Relaxed point defects in LaSb2AsLi4Na2 (R3m)

Each is one defect in a periodic cell, named by the atoms that it adds and removes. Nearby atoms may have rearranged, and its site needn't be the most stable one. Unless it was free, the lattice is the bulk crystal's, which may come from another functional.

Sb in place of one Na atom (As7La7Li28Na13Sb15, charge -1, atomic moments summing to 0.5 μB), loosely relaxed in r2SCAN+rVV10:
70
Lattice="9.2789 8.0358 0 -2.3197 12.0537 0 0 5.3572 11.3116" pbc="T T T"
La -2.28 12.044 0.011
La 4.649 16.025 0.025
Sb -0.013 5.332 1.941
Sb 4.62 5.34 1.919
Sb 2.293 9.339 1.925
Sb 6.952 9.332 1.863
Sb 4.624 13.35 1.931
Sb -0.012 13.356 1.944
Sb 6.943 17.384 1.928
Li 4.61 10.679 2.646
Li 4.634 18.733 2.638
Li 0.018 2.662 2.672
Li 2.329 6.688 2.726
Li -0.041 10.699 2.736
Li 2.323 14.716 2.688
Li 6.948 14.692 2.717
Na 2.348 4.009 3.802
Na -0.014 8.021 3.822
Na 6.952 11.942 3.789
Na 2.305 12.038 3.797
Na 4.638 16.071 3.814
Na 4.728 8.071 3.892
Na 6.871 20.132 3.893
Li 0.011 5.367 4.839
Li 2.288 9.361 4.844
Li 0.016 13.372 4.849
Li 4.636 13.4 4.836
Li 2.311 17.417 4.879
Li 6.955 17.41 4.876
Li 6.962 9.429 5.493
Sb 4.529 10.766 5.679
Sb -2.2 14.791 5.681
Sb 2.34 6.709 5.807
Sb -0.028 10.709 5.81
Sb 2.337 14.728 5.793
Sb 6.962 14.717 5.796
Sb 4.637 18.718 5.831
Li 2.314 12.033 6.749
Li 6.975 11.993 6.667
Li -0.012 8.019 6.768
Li 0.035 16.082 6.756
Li 4.649 16.055 6.804
Li 4.774 8.168 6.908
Li 6.836 20.233 6.904
Na -0.001 5.318 7.719
Na 2.286 9.313 7.713
Na 4.644 13.332 7.731
Na 0.055 13.363 7.724
Na 6.971 17.464 7.748
Na 2.325 17.444 7.754
Sb 4.642 21.8 8.268
Li 6.961 14.789 8.828
Li 2.267 6.633 8.89
Li 4.493 10.619 8.942
Li 0.065 10.669 8.896
Li 2.343 14.733 8.858
Li 4.639 18.855 8.861
Li 7.107 22.706 8.912
As 0.001 8.012 9.553
As 2.359 12.048 9.551
As 7.004 12.155 9.565
As 0.013 16.037 9.556
As 4.641 16.075 9.562
As 2.119 19.958 9.659
As 7.165 19.971 9.655
La 2.291 9.303 11.296
La 0.016 13.333 11.298
La 4.587 13.397 11.302
La 2.297 17.405 11.29
La 6.979 17.396 11.284

Sb in place of one Li atom (As7La7Li27Na14Sb15, charge +2), relaxed in r2SCAN+rVV10:
70
Lattice="9.2789 8.0358 0 -2.3197 12.0537 0 0 5.3572 11.3116" pbc="T T T"
La 2.319 4.009 0.001
La 0.029 8.047 0.043
La 4.64 8.035 0.012
La 2.322 12.067 0.019
La 4.603 16.074 0.041
La 6.949 12.016 0.051
Sb -0.005 5.356 1.937
Sb 4.607 5.355 1.949
Sb 6.944 9.349 1.949
Sb -0.013 13.397 1.931
Sb 4.616 13.387 1.935
Sb 6.949 17.408 1.932
Sb 2.325 9.382 1.95
Li -0.016 2.685 2.61
Li 0.011 10.723 2.625
Li 4.632 18.725 2.622
Li 2.307 6.703 2.703
Li 4.639 10.713 2.715
Li 2.309 14.733 2.703
Li 6.95 14.731 2.656
Na 6.957 20.086 3.658
Na 2.293 4.014 3.78
Na 4.652 8.003 3.798
Na -0.006 8.052 3.79
Na 2.353 12.067 3.805
Na 6.931 12.082 3.818
Na 4.636 16.032 3.814
Li -0.002 5.474 4.829
Li 2.431 9.313 4.819
Li 0.043 13.416 4.835
Li 2.206 17.336 4.825
Li 6.948 17.356 4.85
Li 6.913 9.395 4.862
Li 4.636 13.389 4.897
Sb 0.08 10.669 5.735
Sb -0.004 2.769 5.775
Sb 2.319 6.703 5.811
Sb 4.634 10.71 5.816
Sb 2.327 14.743 5.822
Sb 6.968 14.716 5.824
Sb 4.564 18.691 5.794
Li 0.012 8.004 6.803
Li 4.608 8.041 6.804
Li 2.369 12.07 6.799
Li 6.922 12.084 6.819
Li 4.648 16.028 6.814
Li 0.041 16.11 6.8
Sb 6.989 20.113 6.807
Na 0.006 5.364 7.786
Na 2.332 9.375 7.775
Na 4.632 13.396 7.786
Na 6.963 17.232 7.848
Na 2.327 17.41 7.795
Na 0.183 13.501 7.85
Na 4.479 21.514 7.856
Li 2.331 6.702 8.901
Li 4.594 10.748 8.943
Li 6.966 14.674 8.94
Li 0.02 10.705 8.994
Li 2.381 14.774 8.958
Li 4.624 18.739 8.993
Li 6.962 22.789 9.003
As 0.02 8.045 9.584
As 2.332 12.073 9.585
As 6.965 12.054 9.595
As 0.017 16.085 9.587
As 4.663 16.077 9.598
As 2.329 20.102 9.586
As 6.966 20.097 9.766
La -2.307 17.418 11.306

Sb in place of one Li atom (As7La7Li27Na14Sb15, charge -2), loosely relaxed in r2SCAN+rVV10:
70
Lattice="9.2789 8.0358 0 -2.3197 12.0537 0 0 5.3572 11.3116" pbc="T T T"
La -0.079 8.018 0.04
La 4.644 8.024 0.004
La 6.947 12.138 0.051
La 4.783 16.038 0.091
Sb 6.876 17.895 1.829
Sb 0.148 5.083 1.927
Sb 6.91 9.411 1.94
Sb -0.006 13.378 1.948
Sb 4.67 5.317 1.956
Sb 2.262 9.283 1.971
Sb 4.45 13.187 1.973
Sb 7.128 15.123 2.16
Li -0.017 2.58 2.745
Li 2.321 6.624 2.675
Li 4.589 10.631 2.728
Li 0.013 10.733 2.688
Li 2.307 14.702 2.694
Li 4.55 18.82 2.754
Na 2.356 3.969 3.845
Na 2.275 12.011 3.845
Na 6.924 12.245 3.787
Na 4.717 15.956 3.841
Na 0.027 7.966 3.912
Na 4.599 8.006 3.865
Na 6.937 20.127 3.897
Li -0.007 5.314 4.906
Li 2.306 9.352 4.89
Li 6.926 9.428 4.864
Li 4.61 13.347 4.938
Li -0.004 13.377 4.893
Li 2.352 17.372 4.871
Li 6.96 17.37 4.879
Sb 2.328 6.675 5.822
Sb -0.003 10.699 5.809
Sb 4.626 10.688 5.839
Sb 2.319 14.715 5.831
Sb 4.636 18.739 5.805
Sb 6.951 22.757 5.822
Sb 6.96 14.714 6.023
Li 0.002 8.033 6.845
Li 4.652 8.022 6.816
Li 6.952 12.043 6.827
Li 2.325 12.056 6.81
Li 0.008 16.069 6.803
Li 4.659 16.052 6.832
Li 6.965 20.087 6.79
Na -0.005 5.347 7.767
Na 2.337 9.393 7.777
Na -0.002 13.406 7.787
Na 4.642 13.365 7.821
Na 2.341 17.391 7.768
Na 6.963 17.426 7.791
Na 4.642 21.412 7.79
Li 2.349 6.701 8.857
Li 0.025 10.736 8.916
Li 2.307 14.718 8.934
Li 6.933 14.746 8.911
Li 4.641 18.739 8.924
Li 6.952 22.773 8.902
Li 4.684 10.684 8.96
As 6.973 20.09 9.444
As 0.041 8.114 9.547
As -0.005 16.096 9.509
As 2.366 12.066 9.554
As 6.954 12.058 9.58
As 4.639 16.073 9.6
As 2.365 20.071 9.565
La -0.014 5.501 11.225
La 2.37 9.377 11.281
La 2.297 17.405 11.303

Sb in place of one Li atom (As7La7Li27Na14Sb15, charge -4), loosely relaxed in r2SCAN+rVV10:
70
Lattice="9.2789 8.0358 0 -2.3197 12.0537 0 0 5.3572 11.3116" pbc="T T T"
La 4.642 8.039 0.02
La -0.082 7.988 0.078
La 6.937 12.154 0.063
La 4.704 16.008 0.062
Sb 4.704 5.352 1.949
Sb 6.913 9.43 1.945
Sb 0.31 5.174 1.952
Sb 2.27 9.303 1.963
Sb 4.292 13.232 1.989
Sb -0.009 13.393 1.957
Sb 6.955 17.745 1.967
Sb 6.933 14.635 2.066
Li -0.007 2.634 2.664
Li 2.394 6.673 2.686
Li 0.031 10.741 2.667
Li 4.58 10.658 2.674
Li 2.248 14.758 2.681
Li 4.619 18.825 2.68
Na -0.157 7.939 3.773
Na 4.64 8.025 3.848
Na 6.95 12.167 3.817
Na 4.792 16.01 3.789
Na 6.95 20.153 3.834
Na 2.365 3.986 3.855
Na 2.263 12.018 3.871
Li 0.015 5.341 4.903
Li 2.261 9.318 4.855
Li 6.936 9.416 4.867
Li -0.009 13.39 4.893
Li 4.611 13.382 4.91
Li 2.375 17.383 4.856
Li 6.965 17.448 4.922
Sb 2.339 6.682 5.827
Sb 0.012 10.712 5.828
Sb 4.626 10.704 5.823
Sb 2.318 14.732 5.83
Sb 4.639 18.759 5.816
Sb 6.952 22.768 5.82
Sb 6.968 14.74 6.002
Li 0.016 8.045 6.832
Li 4.652 8.03 6.825
Li 2.338 12.074 6.83
Li 6.96 12.058 6.837
Li -0.004 16.074 6.818
Li 4.654 16.077 6.826
Li 6.974 20.091 6.787
Na -0.007 5.374 7.817
Na 2.342 9.397 7.786
Na 0.005 13.401 7.82
Na 4.661 13.404 7.832
Na 2.322 17.395 7.786
Na 6.972 17.416 7.845
Na 4.642 21.411 7.808
Li 2.332 6.711 8.921
Li 6.942 22.763 8.914
Li 0.024 10.73 8.968
Li 4.688 10.688 8.985
Li 2.295 14.717 8.974
Li 6.974 14.776 8.971
Li 4.643 18.736 8.968
As 6.986 20.108 9.417
As 2.364 12.082 9.527
As 6.965 12.071 9.548
As -0.037 16.079 9.487
As 4.61 16.058 9.547
As 2.367 20.082 9.537
As 0.061 8.086 9.559
La 2.349 9.358 11.26
La -2.3 17.4 11.286
La 2.294 17.404 11.279

Sb in place of one Li atom (As7La7Li27Na14Sb15, charge -1, atomic moments summing to 0.4 μB), loosely relaxed in r2SCAN+rVV10:
70
Lattice="9.2789 8.0358 0 -2.3197 12.0537 0 0 5.3572 11.3116" pbc="T T T"
La -0.056 8.008 0.002
La 4.642 8.019 0.023
La 6.947 12.112 0.012
La 4.697 16.049 0.01
Sb 0.167 5.181 1.937
Sb 4.676 5.334 1.937
Sb 2.261 9.311 1.943
Sb 6.939 9.409 1.934
Sb 0.009 13.41 1.941
Sb 7.003 17.753 1.887
Sb 4.431 13.179 1.952
Sb 6.864 14.895 2.157
Li 2.342 6.667 2.709
Li 4.609 10.611 2.748
Li 0.061 10.755 2.741
Li 2.303 14.727 2.716
Li 4.604 18.797 2.737
Li -0.012 2.631 2.758
Na 6.947 12.177 3.839
Na 2.352 3.987 3.86
Na -0.064 7.968 3.855
Na 4.616 8.004 3.861
Na 2.304 12.021 3.885
Na 4.663 16.026 3.908
Na 6.963 20.13 3.88
Li 0.002 5.337 4.937
Li 2.289 9.337 4.873
Li 6.936 9.408 4.866
Li 0.004 13.387 4.891
Li 2.331 17.391 4.877
Li 6.963 17.402 4.923
Li 4.628 13.366 4.95
Sb 2.325 6.68 5.826
Sb 0.006 10.705 5.814
Sb 4.632 10.696 5.831
Sb 2.323 14.723 5.834
Sb 4.639 18.744 5.796
Sb 6.955 22.763 5.813
Sb 6.965 14.726 6.008
Li 0.01 8.038 6.831
Li 4.649 8.026 6.806
Li 6.961 12.049 6.832
Li 2.33 12.056 6.818
Li 0.002 16.073 6.806
Li 4.66 16.065 6.844
Li 6.969 20.089 6.78
Na -0.001 5.359 7.785
Na 2.344 9.385 7.763
Na -0.003 13.401 7.763
Na 4.648 13.383 7.814
Na 2.336 17.394 7.757
Na 6.966 17.427 7.788
Na 4.645 21.41 7.769
Li 2.345 6.703 8.86
Li 0.032 10.728 8.892
Li 4.681 10.697 8.931
Li 2.316 14.714 8.913
Li 6.948 14.753 8.902
Li 4.636 18.743 8.899
Li 6.956 22.775 8.881
As 6.978 20.097 9.44
As -0.002 16.075 9.542
As 0.043 8.099 9.57
As 2.352 12.064 9.57
As 6.964 12.07 9.585
As 4.643 16.084 9.598
As 2.354 20.076 9.563
La -0.025 5.464 11.263
La 2.386 9.363 11.284
La 2.263 17.378 11.271

Sb in place of one La atom (As7La6Li28Na14Sb15, charge -2), loosely relaxed in r2SCAN+rVV10:
70
Lattice="9.2789 8.0358 0 -2.3197 12.0537 0 0 5.3572 11.3116" pbc="T T T"
La 2.27 4.054 0.019
La 7.068 11.948 0.072
Sb -0.006 1.38 0.252
Li 4.787 18.83 1.503
Li -0.142 10.76 1.756
Sb 4.632 5.337 1.906
Sb 2.259 9.36 1.932
Sb 6.935 17.255 1.889
Sb 0.007 5.351 1.999
Sb 4.624 13.335 1.968
Sb 0.114 13.418 1.958
Sb 6.729 9.371 2.095
Li 2.404 14.766 2.729
Li -0.045 2.684 2.795
Li 2.324 6.7 2.751
Li 4.503 10.701 2.832
Li 6.944 14.667 2.774
Na 6.851 19.908 3.618
Na -0.011 8.176 3.75
Na 2.335 4.006 3.824
Na 4.761 7.869 3.848
Na 2.146 11.948 3.839
Na 4.654 16.253 3.761
Na 6.913 12.015 3.881
Li 2.358 9.307 4.879
Li 4.581 13.387 4.86
Li 2.325 17.351 4.919
Li 6.956 17.369 4.934
Li -0.003 5.37 4.953
Li 6.947 9.321 4.987
Li -0.102 13.335 4.956
Sb 6.94 22.758 5.735
Sb 2.363 6.652 5.801
Sb 2.289 14.69 5.788
Sb 6.935 14.684 5.821
Sb -0.015 10.662 5.852
Sb 4.613 10.698 5.855
Sb 4.647 18.699 5.913
Li 0.028 7.873 6.683
Li 0.031 16.076 6.745
Li 6.965 19.992 6.677
Li 6.939 12.045 6.793
Li 2.193 12.079 6.844
Li 4.643 16.025 6.789
Li 4.76 8.061 6.865
Na 2.352 9.323 7.722
Na 4.634 13.325 7.776
Na 6.983 17.339 7.803
Na 2.313 17.387 7.791
Na -0.421 13.611 7.932
Na 5.003 21.582 7.923
Na 0.027 4.993 8.084
Li 0.01 10.801 8.802
Li 2.294 14.651 8.845
Li 4.694 18.706 8.845
Li 4.665 10.636 8.908
Li 7 14.609 8.933
Li 2.303 6.603 9.003
As 0.101 8.193 9.239
As 2.322 12.02 9.571
As 0.196 16.014 9.629
As 4.705 16.017 9.573
As 6.971 19.939 9.628
As 2.321 20.036 9.589
As 6.827 11.99 9.664
Li 6.989 24.098 10.81
La 0.006 13.287 11.269
La 4.555 13.401 11.288
La 2.43 17.359 11.257
La 4.654 21.291 11.262

Sb in place of one La atom (As7La6Li28Na14Sb15, charge -4), loosely relaxed in r2SCAN+rVV10:
70
Lattice="9.2789 8.0358 0 -2.3197 12.0537 0 0 5.3572 11.3116" pbc="T T T"
La 4.677 8.011 0.002
La 2.301 12.033 0.029
Sb -0.002 5.328 1.939
Sb 4.615 5.288 1.904
Sb 2.274 9.327 1.945
Sb 6.965 17.275 1.942
Sb 4.652 13.346 1.963
Sb 0.158 13.368 2.027
Sb 6.729 9.333 2.175
Li 4.684 18.724 2.219
Li -0.02 2.55 2.32
Li -0.029 10.713 2.613
Li 2.33 6.641 2.664
Li 6.956 14.648 2.682
Li 2.382 14.71 2.732
Li 4.535 10.694 2.788
Na 6.896 20.081 3.623
Na 2.264 3.934 3.772
Na -0.011 7.994 3.766
Na 6.995 11.98 3.81
Na 4.653 16.11 3.797
Na 4.665 7.898 3.87
Na 2.307 12.051 3.866
Li 2.322 9.335 4.828
Li -0.014 13.36 4.882
Li 4.652 13.377 4.872
Li 2.316 17.328 4.877
Li 6.961 17.399 4.856
Li 0.007 5.323 4.987
Li 6.923 9.328 4.975
Sb -0.001 10.687 5.74
Sb 6.954 22.75 5.731
Sb 2.368 6.658 5.768
Sb 4.601 10.705 5.847
Sb 2.337 14.71 5.839
Sb 6.959 14.688 5.828
Sb 4.653 18.693 5.865
Li 0.051 7.904 6.65
Li 6.983 20.023 6.672
Li 6.924 12.032 6.78
Li 4.661 16.031 6.832
Li 0.025 16.093 6.754
Li 4.769 8.046 6.864
Li 2.192 12.113 6.86
Na 2.415 9.399 7.659
Na 4.599 13.302 7.794
Na 2.317 17.382 7.812
Na 7.027 17.385 7.752
Na -0.37 13.622 7.895
Na 4.997 21.569 7.902
Na -0.038 4.889 8.195
Li 0.022 10.899 8.821
Li 2.259 6.628 8.941
Li 4.607 10.603 8.936
Li 2.335 14.683 8.89
Li 4.677 18.705 8.873
Li 6.915 14.608 8.968
As 0.236 8.425 9.083
As 6.738 11.896 9.574
As 2.321 12.068 9.576
As 0.206 16.013 9.553
As 4.652 16.06 9.563
As 2.329 20.007 9.574
As 6.968 20.015 9.575
Sb 8.765 14.836 11.037
Li -2.059 16.246 11.041
La 4.641 21.37 11.25
La 2.181 9.206 11.282
La 0.024 13.361 11.269
La 7 17.301 11.281

Sb in place of one La atom (As7La6Li28Na14Sb15, charge -1, atomic moments summing to 0.5 μB), relaxed in r2SCAN+rVV10:
70
Lattice="9.2789 8.0358 0 -2.3197 12.0537 0 0 5.3572 11.3116" pbc="T T T"
La 2.32 4.05 0.016
La 6.99 12.027 0.041
Sb 0.005 1.216 0.267
Li 4.826 18.839 1.396
Li -0.167 10.789 1.492
Sb 4.644 5.36 1.914
Sb 2.267 9.362 1.937
Sb 6.949 17.242 1.895
Sb 0.008 5.316 1.981
Sb 6.815 9.403 2.035
Sb 4.619 13.35 1.98
Sb 0.067 13.449 1.963
Li -0.028 2.68 2.845
Li 2.317 6.702 2.761
Li 4.516 10.721 2.819
Li 6.952 14.669 2.782
Li 2.398 14.783 2.767
Na 6.906 19.864 3.647
Na 4.785 7.874 3.837
Na -0.014 8.211 3.761
Na 2.114 11.918 3.837
Na 4.661 16.283 3.768
Na 2.321 4.016 3.851
Na 6.927 12.033 3.891
Li 2.371 9.297 4.896
Li 4.571 13.394 4.858
Li 2.319 17.363 4.93
Li -0.004 5.385 4.96
Li 6.986 9.318 4.993
Li -0.099 13.331 4.991
Li 6.956 17.359 4.968
Sb 6.947 22.764 5.74
Sb 2.353 6.661 5.836
Sb 4.632 10.696 5.828
Sb 2.28 14.692 5.793
Sb 6.932 14.688 5.836
Sb -0.013 10.637 5.92
Sb 4.646 18.707 5.913
Li 0.01 7.869 6.717
Li 6.959 20.003 6.694
Li 6.946 12.049 6.783
Li 2.201 12.074 6.839
Li 4.638 16.031 6.778
Li 0.021 16.076 6.755
Li 4.76 8.065 6.859
Na 2.35 9.324 7.739
Na 4.631 13.324 7.753
Na 2.316 17.384 7.782
Na 6.961 17.359 7.808
Na -0.414 13.603 7.938
Na 5.014 21.601 7.931
Na 0.019 5.009 8.076
Li 0.005 10.807 8.831
Li 2.292 14.655 8.837
Li 4.677 18.733 8.82
Li 4.667 10.639 8.887
Li 6.972 14.621 8.924
Li 2.322 6.606 8.976
As 0.057 8.183 9.364
As 2.327 12.016 9.571
As 4.694 16.035 9.573
As 2.314 20.047 9.6
As 6.965 19.957 9.637
As 6.818 11.997 9.672
As 0.192 16.012 9.667
Li 6.974 23.916 10.699
La 0.019 13.256 11.292
La 4.529 13.387 11.267
La 2.453 17.379 11.253
La 4.623 21.271 11.281

Sb in place of one La atom (As7La6Li28Na14Sb15, charge -3, atomic moments summing to 0.5 μB), loosely relaxed in r2SCAN+rVV10:
70
Lattice="9.2789 8.0358 0 -2.3197 12.0537 0 0 5.3572 11.3116" pbc="T T T"
La 2.314 12.024 0.002
La 7.029 11.951 0.001
Sb 4.613 5.301 1.906
Sb 2.267 9.335 1.942
Sb 4.637 13.338 1.942
Sb 6.954 17.277 1.929
Sb 0.003 5.346 1.954
Sb 0.116 13.37 1.992
Sb 6.739 9.354 2.12
Li 4.683 18.739 2.125
Li -0.022 2.641 2.609
Li -0.047 10.699 2.585
Li 2.326 6.661 2.69
Li 2.378 14.721 2.703
Li 6.942 14.656 2.694
Li 4.525 10.697 2.785
Na 6.869 20.03 3.643
Na 2.313 3.967 3.793
Na -0.015 7.999 3.769
Na 6.943 12.001 3.824
Na 4.643 16.126 3.787
Na 4.666 7.917 3.861
Na 2.279 12.032 3.867
Li 2.319 9.328 4.841
Li -0.045 13.35 4.894
Li 4.629 13.379 4.866
Li 2.325 17.348 4.881
Li 6.951 17.383 4.861
Li 0.002 5.324 4.961
Li 6.914 9.331 4.963
Sb 6.946 22.743 5.698
Sb 2.364 6.654 5.777
Sb -0.011 10.669 5.76
Sb 4.598 10.705 5.847
Sb 2.325 14.704 5.807
Sb 6.95 14.684 5.806
Sb 4.645 18.699 5.864
Li 0.033 7.874 6.647
Li 0.05 16.083 6.741
Li 6.97 20.006 6.665
Li 6.931 12.039 6.771
Li 4.658 16.027 6.805
Li 4.763 8.059 6.864
Li 2.198 12.105 6.855
Na 2.376 9.37 7.683
Na 4.642 13.333 7.791
Na 2.338 17.391 7.791
Na 6.986 17.366 7.757
Na -0.405 13.62 7.893
Na 5.006 21.58 7.902
Na 0.014 4.892 8.116
Li 0.011 10.874 8.816
Li 2.28 6.619 8.945
Li 4.637 10.624 8.907
Li 2.323 14.663 8.85
Li 4.689 18.708 8.877
Li 7.031 14.611 8.98
As 0.139 8.345 9.111
As 0.205 16.011 9.546
As 6.794 11.948 9.588
As 2.319 12.048 9.571
As 4.7 16.026 9.566
As 2.326 20.019 9.579
As 6.969 19.993 9.588
Li 7.014 24.188 10.919
Sb -0.177 6.832 11.265
La 2.215 9.293 11.281
La 0.014 13.363 11.279
La 4.621 13.363 11.298
La 4.646 21.341 11.257

Na in place of one As atom (As6La7Li28Na15Sb14, charge +2), relaxed in r2SCAN+rVV10:
70
Lattice="9.2789 8.0358 0 -2.3197 12.0537 0 0 5.3572 11.3116" pbc="T T T"
La 2.263 4.01 0.006
La 0.296 8.21 0.119
La 6.957 11.693 0.122
La 4.327 16.244 0.115
Sb -0.047 5.391 1.829
Sb 4.681 13.42 1.84
Sb 6.945 17.354 1.844
Sb -0.011 13.383 1.928
Sb 4.548 5.392 2.013
Sb 6.952 9.267 2.011
Sb 2.38 9.427 2.002
Li 6.953 14.729 2.632
Li 0.003 2.671 2.715
Li -0.002 10.721 2.724
Li 2.308 14.721 2.738
Li 2.267 6.718 2.797
Li 4.667 10.748 2.793
Li 4.632 18.693 2.799
Na 2.303 3.996 3.841
Na -0.057 8.039 3.849
Na 6.978 20.061 3.802
Na 4.636 8.042 3.888
Na 2.318 12.074 3.859
Na 6.972 12.076 3.865
Na 4.655 16.026 3.864
Li -0.016 5.365 4.869
Li 2.304 9.379 4.907
Li 6.966 9.369 4.928
Li -0.009 13.388 4.886
Li 4.648 13.385 4.892
Li 2.307 17.396 4.901
Li 6.943 17.392 4.901
Sb 2.309 6.698 5.797
Sb -0.011 10.717 5.837
Sb 4.64 10.714 5.808
Sb 2.322 14.722 5.8
Sb 6.959 14.726 5.81
Sb 6.954 22.771 5.836
Sb 4.643 18.728 5.851
Li -0.023 16.072 6.746
Li 6.964 20.093 6.657
Li 4.655 8.014 6.776
Li 0.007 8.061 6.763
Li 2.333 12.043 6.781
Li 6.965 12.072 6.791
Li 4.633 16.054 6.793
Na 0.019 5.462 7.708
Na 2.396 9.311 7.731
Na 0.061 13.437 7.75
Na 4.635 13.387 7.744
Na 2.226 17.363 7.711
Na 6.962 17.346 7.762
Na 4.574 21.467 7.771
Li 0.191 10.619 8.781
Li 4.605 10.746 8.838
Li 6.959 14.683 8.832
Li 2.368 14.751 8.843
Li 4.457 18.631 8.78
Li 6.963 22.984 8.767
Li 2.328 6.695 8.901
As 0.01 8.037 9.585
As 6.945 12.046 9.579
As 2.329 12.08 9.589
As 0.032 16.087 9.574
As 4.669 16.05 9.587
As 2.322 20.114 9.566
Na 6.948 20.084 10.103
La 4.644 13.405 11.308
La -2.29 17.352 11.305
La 2.35 17.463 11.3

Na in place of one As atom (As6La7Li28Na15Sb14, charge +3, atomic moments summing to 0.2 μB), loosely relaxed in r2SCAN+rVV10:
70
Lattice="9.2789 8.0358 0 -2.3197 12.0537 0 0 5.3572 11.3116" pbc="T T T"
La 0.396 8.263 0.087
La 6.969 11.583 0.094
La 4.229 16.298 0.094
Sb -0.087 5.397 1.785
Sb 4.715 13.441 1.784
Sb 6.946 17.31 1.794
Sb -0.012 13.381 1.91
Sb 4.514 5.41 2.018
Sb 6.955 9.235 2.023
Sb 2.405 9.447 2.018
Li 0.003 2.663 2.693
Li -0.005 10.722 2.689
Li 2.306 14.725 2.723
Li 2.247 6.723 2.801
Li 4.682 10.76 2.791
Li 6.956 14.725 2.779
Li 4.635 18.672 2.79
Na 2.296 3.996 3.84
Na -0.032 8.057 3.845
Na 2.318 12.078 3.848
Na 6.986 20.056 3.776
Na 4.635 8.042 3.887
Na 6.975 12.054 3.85
Na 4.637 16.031 3.852
Li -0.022 5.369 4.867
Li 2.312 9.384 4.912
Li 6.966 9.362 4.928
Li -0.005 13.388 4.874
Li 4.657 13.386 4.869
Li 2.301 17.401 4.904
Li 6.943 17.381 4.897
Sb 2.304 6.7 5.786
Sb 4.64 10.721 5.79
Sb 2.327 14.726 5.775
Sb 6.959 14.724 5.79
Sb -0.022 10.722 5.857
Sb 4.655 18.736 5.863
Sb 6.958 22.761 5.851
Li 6.959 20.093 6.587
Li -0.007 16.075 6.737
Li 0.006 8.049 6.757
Li 4.646 8.028 6.76
Li 2.336 12.052 6.764
Li 6.959 12.071 6.773
Li 4.633 16.054 6.773
Na 0.021 5.443 7.689
Na 2.387 9.323 7.711
Na 0.065 13.439 7.727
Na 4.637 13.391 7.711
Na 6.964 17.338 7.75
Na 2.236 17.39 7.699
Na 4.567 21.47 7.758
Li 0.192 10.618 8.802
Li 4.593 10.756 8.787
Li 6.967 14.665 8.784
Li 2.379 14.766 8.786
Li 4.462 18.634 8.808
Li 6.961 22.984 8.792
Li 2.32 6.697 8.872
As 2.318 20.116 9.548
As 0.003 8.023 9.569
As 6.942 12.045 9.56
As 2.332 12.089 9.569
As 4.676 16.049 9.57
As 0.039 16.082 9.56
Na 6.948 20.085 10.954
La 2.237 9.364 11.3
La 4.636 13.391 11.29
La -2.28 17.338 11.28
La 2.347 17.477 11.288

Na in place of one Sb atom (As7La7Li28Na15Sb13, charge +2), relaxed in r2SCAN+rVV10:
70
Lattice="9.2789 8.0358 0 -2.3197 12.0537 0 0 5.3572 11.3116" pbc="T T T"
La 2.331 4.021 0.007
La 4.606 8.02 0.024
La -2.313 12.019 0.005
La 6.96 12.054 0.009
La 4.635 16.083 0.001
Sb 4.632 5.349 1.936
Sb 2.303 9.367 1.941
Sb 6.947 9.361 1.918
Sb -0.015 13.391 1.924
Sb -0.015 5.372 1.966
Sb 4.629 13.377 1.959
Sb 6.956 17.398 1.973
Li 6.954 14.727 2.344
Li 0.003 2.696 2.641
Li 2.326 6.691 2.705
Li -0.026 10.714 2.667
Li 4.627 10.698 2.692
Li 2.324 14.71 2.652
Li 4.633 18.757 2.707
Na 2.402 3.967 3.793
Na 4.642 8.027 3.827
Na 0.047 8.065 3.788
Na 2.228 12 3.78
Na 6.969 11.977 3.788
Na 4.583 16.091 3.789
Na 6.957 20.19 3.786
Li 0.207 5.237 4.798
Li 4.431 13.255 4.777
Li 6.951 17.647 4.785
Li 6.963 9.349 4.9
Li 2.332 9.379 4.9
Li 0.009 13.387 4.891
Li 2.307 17.412 4.902
Na 6.96 14.726 5.75
Sb 2.284 6.694 5.822
Sb -0.027 10.697 5.819
Sb 4.677 10.722 5.835
Sb 2.349 14.732 5.827
Sb 4.638 18.703 5.82
Sb 6.957 22.801 5.831
Li 4.628 8.035 6.792
Li 2.306 12.047 6.786
Li 0.009 16.059 6.781
Li 6.965 20.107 6.783
Li 0.191 8.156 6.935
Li 6.97 11.833 6.93
Li 4.449 16.174 6.914
Na 0.06 5.332 7.817
Na 2.426 9.439 7.825
Na 0.007 13.396 7.783
Na 4.584 13.36 7.818
Na 2.213 17.467 7.802
Na 6.952 17.476 7.815
Na 4.641 21.302 7.808
Li 0.016 10.721 8.91
Li 4.685 10.718 8.937
Li 2.321 14.743 8.902
Li 4.625 18.715 8.948
Li 6.962 22.749 8.894
Li 2.304 6.732 8.951
Li 6.954 14.729 9.178
As 0 8.045 9.576
As 2.333 12.058 9.585
As 6.96 12.072 9.571
As 0.017 16.087 9.595
As 4.677 16.059 9.575
As 2.336 20.094 9.596
As 6.967 20.098 9.6
La 0.019 13.404 11.289
La 2.315 17.4 11.304
